Relaxed point defects in Zn3AsICl2 (Pm)

Each is one defect in a periodic cell, named by the atoms that it adds and removes. Nearby atoms may have rearranged, and its site needn't be the most stable one. Unless it was free, the lattice is the bulk crystal's, which may come from another functional.

I in place of one As atom (As7Cl16I9Zn24, charge +2), loosely relaxed in r2SCAN+rVV10:
56
Lattice="-6.2293 8.1947 -6.6723 -6.2293 -8.1947 -6.6723 -7.186 8.1947 6.8798" pbc="T T T"
Zn -10.744 -0.005 -10.423
I -10.881 0.001 -7.612
As -10.883 4.114 -7.605
Cl -7.514 -6.158 -7.336
Cl -7.494 -2.043 -7.319
Cl -14.207 2.01 -7.253
Cl -7.482 2.055 -7.315
Cl -7.517 6.176 -7.338
Cl -14.192 6.137 -7.219
Zn -9.928 6.148 -6.863
Zn -16.568 6.14 -6.782
Zn -9.692 -2.379 -6.66
Zn -9.679 2.375 -6.656
Zn -12.964 4.155 -6.548
Cl -6.649 -4.145 -4.448
Cl -6.677 0.001 -4.435
Cl -6.656 4.154 -4.448
Cl -6.632 8.203 -4.436
Cl -13.362 4.021 -4.318
Cl -13.387 8.193 -4.338
I -9.829 -2.041 -4.059
I -9.828 2.048 -4.054
I -9.891 6.154 -4.118
I -9.897 10.24 -4.116
I -16.493 6.103 -3.959
I -16.493 10.287 -3.963
Zn -4.682 -4.06 -3.293
Zn -4.712 -0.001 -3.254
Zn -4.689 4.066 -3.295
Zn -11.421 8.195 -3.168
Zn -11.358 0 -3.087
Zn -11.394 4.147 -3.142
Zn -11.4 12.256 -3.148
As -4.612 -0.007 -0.908
As -4.655 4.069 -0.937
As -11.29 4.095 -0.795
As -11.309 8.201 -0.816
As -11.296 12.307 -0.8
As -11.296 -0.001 -0.734
Cl -7.98 6.199 -0.585
Cl -7.96 2.067 -0.54
Zn -3.7 2.03 -0.194
Zn -10.341 2.058 -0.117
Zn -10.445 6.157 -0.062
Zn -10.45 10.25 -0.062
Zn -6.721 -0.002 0.089
Zn -6.732 4.052 0.127
Zn -13.406 4.014 0.183
Zn -13.389 8.194 0.227
Zn -7.14 8.2 0.156
Zn -13.408 12.399 0.185
Cl -7.141 4.185 2.355
Cl -7.105 8.203 2.401
I -10.361 6.163 2.669
I -10.366 10.233 2.67
Zn -7.26 8.203 6.782

As in place of one Cl atom (As9Cl15I8Zn24, charge -2), loosely relaxed in r2SCAN+rVV10:
56
Lattice="-6.2293 8.1947 -6.6723 -6.2293 -8.1947 -6.6723 -7.186 8.1947 6.8798" pbc="T T T"
Zn -10.949 0.004 -9.858
Zn -10.952 4.097 -9.856
As -7.465 2.046 -7.983
As -10.848 0.045 -7.511
As -10.85 4.048 -7.51
Cl -7.524 -2.144 -7.351
Cl -7.475 -6.144 -7.279
Cl -7.527 6.253 -7.349
Cl -14.162 2.052 -7.174
Cl -14.183 6.246 -7.165
Zn -9.585 2.046 -7.016
Zn -9.889 -2.03 -6.932
Zn -9.896 6.124 -6.936
Zn -6.29 -4.019 -6.708
Zn -16.577 6.188 -6.705
Zn -6.287 8.124 -6.701
Zn -12.972 4.136 -6.568
Cl -6.613 -0.039 -4.478
Cl -6.61 4.146 -4.476
Cl -6.661 -4.066 -4.424
Cl -6.663 8.166 -4.418
Cl -13.372 4.134 -4.298
Cl -13.31 8.243 -4.289
I -9.892 -2.055 -4.106
I -9.901 2.053 -4.107
I -9.889 6.152 -4.108
I -16.733 10.246 -4.111
I -9.857 10.25 -4.086
I -16.576 6.183 -3.939
Zn -4.728 0.015 -3.251
Zn -4.722 4.092 -3.25
Zn -11.361 0.004 -3.153
Zn -11.362 4.1 -3.152
Zn -11.362 8.203 -3.033
Zn -11.363 12.287 -3.027
As -4.598 0.008 -0.895
As -4.591 4.084 -0.891
As -11.34 -0.015 -0.8
As -11.338 4.114 -0.798
As -11.238 8.151 -0.69
As -11.245 12.334 -0.686
Cl -7.998 2.051 -0.483
Cl -7.944 6.05 -0.485
Zn -3.631 2.042 -0.205
Zn -10.473 2.048 -0.124
Zn -10.332 10.244 -0.121
Zn -10.34 6.106 -0.029
Zn -13.482 8.597 0.042
Zn -13.487 11.882 0.049
Zn -6.701 0.051 0.124
Zn -6.693 4.045 0.132
Zn -6.734 8.167 0.116
Cl -7.081 4.053 2.388
Cl -7.147 8.167 2.382
I -10.357 6.117 2.734
I -10.346 10.246 2.711

As in place of one I atom (As9Cl16I7Zn24, charge -2), loosely relaxed in r2SCAN+rVV10:
56
Lattice="-6.2293 8.1947 -6.6723 -6.2293 -8.1947 -6.6723 -7.186 8.1947 6.8798" pbc="T T T"
Zn -12.428 -0.034 -13.314
Zn -10.728 0.461 -10.068
Zn -10.728 3.654 -10.075
As -10.89 0.003 -7.683
As -10.891 4.092 -7.688
Cl -7.483 -6.149 -7.288
Cl -7.512 -1.997 -7.316
Cl -7.527 2.052 -7.283
Cl -7.512 6.089 -7.314
Cl -14.221 2.05 -7.183
Cl -14.226 6.207 -7.2
Zn -9.949 -2.007 -6.931
Zn -10.033 2.05 -6.884
Zn -9.948 6.096 -6.927
Zn -16.685 6.179 -6.734
Zn -6.209 -4.068 -6.632
Zn -12.953 4.155 -6.61
Cl -6.626 0.041 -4.455
Cl -6.639 -3.996 -4.415
Cl -6.634 4.058 -4.449
Cl -6.636 8.104 -4.426
Cl -13.308 8.229 -4.364
Cl -13.356 4.114 -4.341
I -9.911 -2.02 -4.126
I -9.916 2.051 -4.112
I -9.907 6.122 -4.122
I -9.842 10.245 -4.108
I -16.591 6.129 -4.02
As -16.373 10.25 -3.927
Zn -4.642 -0.052 -3.276
Zn -4.65 4.148 -3.278
Zn -11.369 8.196 -3.159
Zn -11.371 12.296 -3.161
Zn -11.416 0.015 -3.101
Zn -11.416 4.086 -3.1
As -4.584 -0.003 -0.911
As -4.589 4.094 -0.913
As -11.281 0.076 -0.765
As -11.291 4.013 -0.764
As -11.31 8.183 -0.803
As -11.308 12.296 -0.806
Cl -7.952 2.05 -0.623
Cl -8.001 6.097 -0.531
Zn -3.634 2.047 -0.234
Zn -10.46 6.101 -0.063
Zn -10.385 10.24 -0.106
Zn -6.739 0.084 0.021
Zn -6.748 4.025 0.014
Zn -6.72 8.144 0.069
Zn -13.462 8.225 0.138
Zn -13.455 12.263 0.146
Zn -10.541 2.046 0.447
Cl -7.08 4.071 2.303
Cl -7.13 8.186 2.335
I -10.351 6.171 2.654
I -10.359 10.244 2.658

As in place of one Zn atom (As9Cl16I8Zn23, charge +1), relaxed in r2SCAN+rVV10:
56
Lattice="-6.2293 8.1947 -6.6723 -6.2293 -8.1947 -6.6723 -7.186 8.1947 6.8798" pbc="T T T"
Zn -10.862 0.098 -9.94
Zn -10.862 4.001 -9.938
As -10.868 0.107 -7.53
As -10.864 3.996 -7.527
Cl -7.479 -6.141 -7.278
Cl -7.478 -2.027 -7.289
Cl -7.48 6.129 -7.29
Cl -14.183 2.06 -7.217
Cl -14.146 6.135 -7.21
Zn -9.861 -1.996 -6.878
Zn -9.859 6.102 -6.875
As -9.636 2.049 -6.669
Zn -16.535 6.16 -6.706
Zn -6.262 -4.097 -6.624
Zn -13.033 4.073 -6.555
Zn -12.92 8.209 -6.552
Zn -6.268 8.204 -6.622
Cl -6.699 0.163 -4.566
Cl -6.696 3.935 -4.57
Cl -6.647 -4.112 -4.353
Cl -6.648 8.213 -4.35
Cl -13.479 4.159 -4.317
Cl -13.338 8.18 -4.305
I -9.885 10.242 -4.151
I -9.878 -2.008 -4.125
I -9.882 6.101 -4.123
I -16.547 10.244 -4.055
I -10.237 2.038 -3.972
I -16.644 6.168 -3.944
Zn -4.787 0.026 -3.295
Zn -4.786 4.076 -3.294
Zn -11.346 8.2 -3.151
Zn -11.345 12.285 -3.15
Zn -11.574 -0.197 -3.073
Zn -11.57 4.275 -3.077
Cl -14.25 10.244 -1.036
As -4.604 -0.05 -0.937
As -4.595 4.142 -0.934
As -11.189 8.157 -0.8
As -11.185 12.322 -0.801
As -11.33 -0.035 -0.742
As -11.327 4.132 -0.746
Cl -7.955 2.048 -0.532
Cl -7.915 6.16 -0.532
Zn -3.691 2.04 -0.257
Zn -10.379 2.049 -0.214
Zn -10.403 10.238 -0.059
Zn -10.309 6.128 -0.024
Zn -6.685 4.082 0.12
Zn -6.809 8.239 0.114
Zn -13.353 8.253 0.075
Zn -13.351 12.242 0.07
Cl -7.108 4.112 2.367
Cl -7.249 8.137 2.353
I -10.417 6.124 2.734
I -10.385 10.243 2.696
